Relaxed structures: Pnma NiGe(101) on Im-3m Fe(111)

2 cells of NiGe(101) on 4 of Fe(111), with [010] along [1-21]; the film is strained by +2.9% and +2.1% in the plane and −1.5% along its normal. The learned potential PET-MAD placed the film on the substrate, for up to three pairs of terminations. DFT then relaxed up to 6 Å on each side of the interface, with the rest of the substrate held and the rest of the film rigid, and the same atoms of each slab alone.

The interface (56 Fe, 24 Ge and 24 Ni atoms), relaxed in r2SCAN+rVV10:
104
Lattice="0 6.9932 0 -8.075 0 0 0 0 35.84" pbc="T T F"
Fe -4.037 2.331 6.853
Fe 0 2.331 6.853
Fe -6.056 5.828 6.853
Fe -2.019 5.828 6.853
Fe -4.037 0 7.677
Fe 0 0 7.677
Fe -6.056 3.497 7.677
Fe -2.019 3.497 7.677
Fe -6.056 1.165 8.501
Fe -2.019 1.165 8.501
Fe -4.037 4.662 8.501
Fe 0 4.662 8.501
Fe -4.037 2.331 9.325
Fe 0 2.331 9.325
Fe -6.056 5.828 9.325
Fe -2.019 5.828 9.325
Fe -4.037 0 10.15
Fe 0 0 10.15
Fe -6.056 3.497 10.15
Fe -2.019 3.497 10.15
Fe -6.056 1.165 10.974
Fe -2.019 1.165 10.974
Fe -4.037 4.662 10.974
Fe 0 4.662 10.974
Fe -4.037 2.331 11.798
Fe 0 2.331 11.798
Fe -6.056 5.828 11.798
Fe -2.019 5.828 11.798
Fe -4.038 0.002 12.612
Fe -0.002 0.001 12.606
Fe -6.055 3.499 12.607
Fe -2.02 3.499 12.609
Fe -6.055 1.17 13.418
Fe -2.021 1.169 13.423
Fe -4.037 4.664 13.424
Fe -0.002 4.671 13.415
Fe -8.073 2.342 14.241
Fe -4.035 2.337 14.268
Fe -6.055 5.835 14.259
Fe -2.028 5.838 14.266
Fe -4.041 0.007 15.086
Fe -0.008 0.012 15.072
Fe -6.045 3.508 15.073
Fe -2.019 3.502 15.077
Fe -6.052 1.176 15.872
Fe -2.028 1.171 15.902
Fe -4.033 4.662 15.904
Fe -0.006 4.685 15.863
Fe -8.042 2.365 16.659
Fe -6.072 5.851 16.728
Fe -4.038 2.338 16.771
Fe -2.029 5.841 16.75
Fe -1.956 3.496 17.55
Fe -0.084 0.046 17.567
Fe -5.985 3.517 17.6
Fe -4.103 6.982 17.59
Ge -2.257 1.143 18.449
Ge -6.199 1.221 18.41
Ge -3.892 4.634 18.446
Ge -7.871 4.744 18.358
Ni -0.314 2.283 18.961
Ni -5.709 5.954 19.133
Ni -1.771 5.649 19.232
Ni -4.297 2.269 19.279
Ni -3.344 0.199 20.501
Ni -3.266 3.981 20.646
Ge -0.863 0.364 20.678
Ge -0.952 3.749 20.713
Ni -7.436 5.475 20.715
Ni -7.106 1.995 20.823
Ge -5.66 3.839 21.146
Ge -5.674 0.183 21.251
Ge -3.565 2.037 22.011
Ge -3.519 5.611 22.215
Ni -1.948 0.375 22.915
Ni -5.882 2.023 22.939
Ge -0.207 2.035 22.883
Ni -1.964 3.721 22.926
Ge -0.312 5.527 22.873
Ni -5.993 5.507 22.959
Ni -7.737 0.278 24.391
Ni -7.737 3.775 24.391
Ge -5.357 0.277 24.511
Ni -3.678 2.026 24.477
Ge -5.357 3.773 24.511
Ni -3.678 5.523 24.477
Ge -2.096 0.278 25.217
Ge -2.096 3.775 25.217
Ge -8.005 2.027 26.007
Ge -8.005 5.524 26.007
Ni -6.43 0.28 26.679
Ge -4.731 2.026 26.731
Ni -6.43 3.776 26.679
Ge -4.731 5.523 26.731
Ni -2.329 2.027 26.841
Ni -2.329 5.524 26.841
Ni -4.029 0.278 28.089
Ni -4.029 3.775 28.089
Ni -8.006 2.025 28.285
Ni -8.006 5.521 28.285
Ge -1.634 0.277 28.37
Ge -1.634 3.773 28.37
Ge -6.321 0.276 28.997
Ge -6.321 3.772 28.997

The strained slab of Pnma NiGe(101) alone (24 Ge and 24 Ni atoms), relaxed in r2SCAN+rVV10:
48
Lattice="0 6.9932 0 -8.075 0 0 0 0 24" pbc="T T F"
Ge -6.719 2.051 6.653
Ge -7.552 5.55 6.656
Ge -4.17 2.049 7.309
Ge -3.898 5.547 7.253
Ni -5.757 4.115 7.395
Ni -5.757 6.98 7.397
Ni -1.634 5.546 7.608
Ni -1.831 2.048 7.748
Ni -3.348 0.314 8.866
Ni -3.348 3.783 8.865
Ge -0.957 0.296 8.954
Ni -7.395 2.047 8.953
Ge -0.956 3.8 8.952
Ni -7.346 5.545 9.014
Ge -5.74 0.297 9.662
Ge -5.741 3.798 9.66
Ge -3.597 2.049 10.476
Ge -3.598 5.545 10.467
Ni -2 0.297 11.242
Ge -0.331 2.048 11.17
Ni -1.999 3.799 11.242
Ge -0.326 5.545 11.165
Ni -6.031 2.048 11.259
Ni -6.021 5.543 11.28
Ni -7.793 0.3 12.72
Ni -7.793 3.796 12.72
Ge -5.414 0.298 12.84
Ni -3.734 2.048 12.806
Ge -5.414 3.795 12.84
Ni -3.734 5.545 12.806
Ge -2.153 0.3 13.547
Ge -2.153 3.796 13.547
Ge -8.061 2.049 14.337
Ge -8.061 5.545 14.337
Ni -6.486 0.301 15.009
Ni -6.486 3.798 15.009
Ge -4.787 2.048 15.061
Ge -4.787 5.545 15.061
Ni -2.386 2.049 15.171
Ni -2.386 5.545 15.171
Ni -4.085 0.3 16.419
Ni -4.085 3.796 16.419
Ni -8.063 2.046 16.615
Ni -8.063 5.543 16.615
Ge -1.69 0.298 16.7
Ge -1.69 3.795 16.7
Ge -6.378 0.297 17.326
Ge -6.378 3.794 17.326

The interface (56 Fe, 24 Ge and 24 Ni atoms), relaxed in r2SCAN+rVV10:
104
Lattice="0 6.9932 0 -8.075 0 0 0 0 35.84" pbc="T T F"
Fe -4.037 2.331 6.963
Fe 0 2.331 6.963
Fe -6.056 5.828 6.963
Fe -2.019 5.828 6.963
Fe -4.037 0 7.787
Fe 0 0 7.787
Fe -6.056 3.497 7.787
Fe -2.019 3.497 7.787
Fe -6.056 1.165 8.611
Fe -2.019 1.165 8.611
Fe -4.037 4.662 8.611
Fe 0 4.662 8.611
Fe -4.037 2.331 9.435
Fe 0 2.331 9.435
Fe -6.056 5.828 9.435
Fe -2.019 5.828 9.435
Fe -4.037 0 10.259
Fe 0 0 10.259
Fe -6.056 3.497 10.259
Fe -2.019 3.497 10.259
Fe -6.056 1.165 11.084
Fe -2.019 1.165 11.084
Fe -4.037 4.662 11.084
Fe 0 4.662 11.084
Fe -4.037 2.331 11.908
Fe 0 2.331 11.908
Fe -6.056 5.828 11.908
Fe -2.019 5.828 11.908
Fe -4.041 0.004 12.713
Fe -6.063 3.492 12.725
Fe -2.01 3.497 12.711
Fe -8.068 6.992 12.724
Fe -6.057 1.163 13.546
Fe -2.01 1.169 13.521
Fe -8.066 4.663 13.55
Fe -4.04 4.673 13.517
Fe -4.039 2.344 14.339
Fe -8.062 2.324 14.393
Fe -6.064 5.829 14.394
Fe -2.007 5.836 14.351
Fe -4.038 0.011 15.178
Fe -6.065 3.492 15.214
Fe -2 3.511 15.168
Fe -8.062 6.985 15.218
Fe -4.046 4.683 15.941
Fe -6.065 1.166 16.04
Fe -1.992 1.2 15.954
Fe -8.055 4.641 16.044
Fe -4.021 2.357 16.729
Fe -2.009 5.868 16.767
Fe -6.061 5.838 16.912
Fe -8.055 2.294 16.955
Fe -4.014 0.029 17.618
Fe -2.028 3.587 17.613
Fe -6.01 3.518 17.734
Fe -8.07 6.891 17.814
Ge -1.899 1.326 18.413
Ni -4.042 4.719 18.356
Ge -6.14 1.251 18.593
Ni -8.029 4.45 18.553
Ni -3.953 2.172 19.062
Ge -1.921 5.646 19.114
Ge -6.137 5.568 19.446
Ni -0.029 2.084 19.676
Ge -4.077 0.395 20.508
Ge -4.103 3.879 20.557
Ge -0.799 3.978 20.952
Ni -6.478 0.369 21.065
Ni -2.414 2.163 21.149
Ge -0.8 0.395 21.174
Ni -6.532 3.958 21.228
Ni -2.56 5.702 21.294
Ni -0.182 2.232 22.592
Ge -5.899 2.159 22.728
Ni -0.243 5.639 22.667
Ni -4.251 0.382 22.791
Ni -4.258 3.985 22.808
Ge -5.97 5.688 22.771
Ge -2.654 2.181 23.434
Ge -2.629 5.674 23.563
Ge -0.496 0.432 24.266
Ge -0.496 3.928 24.266
Ge -5.298 0.433 24.991
Ni -6.995 2.182 24.998
Ge -5.298 3.929 24.991
Ni -6.995 5.678 24.998
Ni -2.931 0.433 25.064
Ni -2.931 3.929 25.064
Ni -0.708 0.433 26.549
Ni -4.763 2.183 26.538
Ni -0.708 3.929 26.549
Ni -4.763 5.679 26.538
Ge -2.354 2.18 26.655
Ge -2.354 5.677 26.655
Ge -7.155 2.182 27.31
Ge -7.155 5.679 27.31
Ge -5.051 0.434 28.32
Ge -5.051 3.931 28.32
Ni -7.425 0.435 28.749
Ni -3.374 2.182 28.718
Ni -7.425 3.931 28.749
Ni -3.374 5.679 28.718
Ge -1.724 0.436 28.87
Ge -1.724 3.932 28.87

The strained slab of Pnma NiGe(101) alone (24 Ge and 24 Ni atoms), relaxed in r2SCAN+rVV10:
48
Lattice="0 6.9932 0 -8.075 0 0 0 0 23.04" pbc="T T F"
Ge -1.548 2.181 6.536
Ge -1.546 5.677 6.537
Ni -7.981 0.434 6.674
Ni -3.906 2.181 6.657
Ni -7.981 3.927 6.674
Ni -3.906 5.677 6.656
Ge -6.3 2.181 7.116
Ge -6.301 5.678 7.115
Ge -4.218 0.432 8.071
Ge -4.218 3.929 8.071
Ge -0.917 0.432 8.753
Ge -0.917 3.929 8.753
Ni -6.612 0.431 8.867
Ni -2.563 2.18 8.859
Ni -6.612 3.93 8.866
Ni -2.563 5.677 8.859
Ni -0.264 2.18 10.325
Ni -0.264 5.677 10.325
Ni -4.27 0.433 10.388
Ge -5.963 2.181 10.418
Ni -4.27 3.929 10.388
Ge -5.963 5.677 10.419
Ge -2.704 2.181 11.135
Ge -2.704 5.678 11.135
Ge -0.529 0.432 11.919
Ge -0.529 3.928 11.919
Ge -5.331 0.433 12.644
Ge -5.331 3.929 12.644
Ni -2.964 0.433 12.717
Ni -7.028 2.182 12.651
Ni -2.964 3.929 12.717
Ni -7.028 5.678 12.651
Ni -0.742 0.433 14.202
Ni -4.796 2.183 14.191
Ni -0.742 3.929 14.202
Ni -4.796 5.679 14.191
Ge -2.387 2.18 14.308
Ge -2.387 5.677 14.308
Ge -7.188 2.182 14.962
Ge -7.188 5.679 14.962
Ge -5.084 0.434 15.972
Ge -5.084 3.931 15.972
Ni -7.458 0.435 16.401
Ni -3.407 2.182 16.37
Ni -7.458 3.931 16.401
Ni -3.407 5.679 16.37
Ge -1.758 0.436 16.523
Ge -1.758 3.932 16.523
